Relaxed structures: K0.5Ag0.5NbO3/BiLuO3 on PrScO3(001)

Each layer is strained to the substrate's lattice, and an alloy is one ordered cell. In a superlattice, the layers' middles were held while the interfaces relaxed.

Bulk K0.5Ag0.5NbO3, strained in its (001) plane, started from a⁻a⁻c⁻ tilts (K0.5Ag0.5NbO3), relaxed in r2SCAN:
{"group": "P2/c", "cell": {"a": 5.708, "b": 5.708, "c": 7.908, "beta": 90.0}, "sites": [["Ag", "2f", 0.5, 0.0002, 0.25], ["K", "2e", 0, 0.4999, 0.25], ["Nb", "2a", 0, 0, 0], ["Nb", "2b", 0.5, 0.5, 0], ["O", "2e", 0, 0.0003, 0.75], ["O", "2f", 0.5, 0.4995, 0.75], ["O", "4g", 0.2501, 0.2499, 0.0002], ["O", "4g", 0.2505, 0.2495, 0.4998]]}

Bulk BiLuO3, strained in its (001) plane, started from a⁻a⁻c⁺ tilts (BiLuO3), relaxed in r2SCAN:
{"group": "Pnma", "cell": {"a": 5.708, "b": 8.545, "c": 5.708}, "sites": [["Bi", "4c", 0.0369, 0.75, 0.4879], ["Lu", "4a", 0, 0, 0], ["O", "4c", 0.0359, 0.25, 0.1317], ["O", "8d", 0.1803, 0.0663, 0.676]]}

Bulk BiLuO3, strained in its (001) plane, started from a⁻a⁻c⁻ tilts (BiLuO3), relaxed in r2SCAN:
{"group": "Imma", "cell": {"a": 5.708, "b": 8.685, "c": 5.708}, "sites": [["Bi", "4e", 0, 0.25, 0.9648], ["Lu", "4b", 0, 0, 0.5], ["O", "4e", 0, 0.25, 0.3711], ["O", "8g", 0.25, 0.0833, 0.75]]}

A superlattice of the two layers (6 Ag, 11 Bi, 7 K, 11 Lu, 13 Nb and 72 O atoms), relaxed in r2SCAN:
120
Lattice="5.708 0 0 0 5.708 0 0 0 49.1982" pbc="T T T"
O 1.871 4.605 0.019
Lu 5.698 5.679 0.065
O 3.858 1.269 0.521
O 4.434 3.979 0.603
Bi 5.558 2.62 2.146
O 2.197 3.043 2.137
Bi 2.833 5.446 2.083
O 0.686 0.246 2.185
O 4.019 1.154 3.582
O 4.725 3.893 3.735
Lu 5.702 0.007 4.294
Lu 2.877 2.844 4.266
O 1.933 4.738 4.754
O 1.041 1.826 4.867
Bi 2.782 0.215 6.417
O 3.621 2.639 6.415
Bi 0.071 3.059 6.408
O 4.952 5.515 6.418
O 1.004 1.825 7.978
O 1.85 4.679 7.978
Lu 0 0 8.545
Lu 2.854 2.854 8.545
O 3.858 1.029 9.111
O 4.704 3.883 9.111
O 0.752 0.205 10.681
Bi 5.639 2.643 10.681
O 2.102 3.059 10.681
Bi 2.923 5.497 10.681
O 3.858 1.029 12.251
O 4.704 3.883 12.251
Lu 0 0 12.817
Lu 2.854 2.854 12.817
O 1.004 1.825 13.384
O 1.85 4.679 13.384
Bi 2.785 0.211 14.953
O 3.606 2.649 14.953
Bi 0.069 3.065 14.953
O 4.956 5.503 14.953
O 1.08 1.803 16.455
O 1.921 4.736 16.575
Lu 5.701 0.01 17.038
Lu 2.882 2.871 17.092
O 4.795 3.866 17.571
O 4.077 1.2 17.797
O 0.678 0.401 19.183
Bi 5.562 2.569 19.189
O 2.082 2.966 19.154
Bi 2.789 5.522 19.349
O 3.879 1.111 20.755
Lu 2.682 2.846 21.321
O 1.883 4.808 21.29
Lu 0.014 0.067 21.362
O 4.639 3.893 21.464
O 0.872 1.93 21.914
Bi 5.419 3.148 23.338
K 2.805 0.102 23.486
O 3.164 2.812 23.574
O 5.57 5.465 23.602
O 1.395 1.422 25.406
O 1.497 4.278 25.443
Nb 5.699 0.164 25.53
Nb 2.836 2.992 25.535
O 4.264 1.339 25.579
O 4.333 4.163 25.688
O 2.726 2.792 27.492
Ag 5.691 2.811 27.526
O 0.094 5.701 27.494
K 2.851 5.67 27.498
O 4.283 1.428 29.414
O 4.276 4.272 29.407
O 1.446 1.396 29.515
Nb 2.844 2.644 29.458
O 1.41 4.248 29.498
Nb 0.003 5.484 29.455
O 5.68 0.02 31.413
O 2.887 2.855 31.422
K 2.858 5.645 31.436
Ag 5.706 2.738 31.474
Nb 0 0 33.383
O 1.426 1.428 33.382
O 4.283 1.429 33.382
Nb 2.854 2.854 33.383
O 1.425 4.279 33.384
O 4.282 4.28 33.383
O 0 0 35.36
K 2.854 0 35.36
O 2.854 2.854 35.36
Ag 5.707 2.855 35.36
Nb 0 0 37.337
O 1.426 1.428 37.337
O 4.283 1.429 37.337
Nb 2.854 2.854 37.337
O 1.425 4.279 37.336
O 4.282 4.28 37.336
O 0 0 39.314
K 2.854 0 39.314
Ag 0.001 2.853 39.314
O 2.854 2.854 39.314
O 1.422 1.463 41.231
O 4.251 1.44 41.293
Nb 2.844 2.682 41.275
O 1.441 4.31 41.284
O 4.305 4.28 41.337
Nb 0.012 5.521 41.311
O 0.075 0.135 43.242
Ag 5.69 2.658 43.256
O 2.76 2.827 43.273
K 2.864 5.616 43.251
O 4.352 4.225 45.09
O 4.231 1.403 45.173
Nb 2.869 2.689 45.203
O 1.502 4.332 45.28
Nb 0.017 5.495 45.259
O 1.424 1.504 45.369
Ag 5.612 2.722 47.148
O 5.562 5.678 47.126
K 2.87 0.003 47.153
O 3.138 2.89 47.3
O 1.119 1.887 48.996
Nb 2.726 2.859 49.19
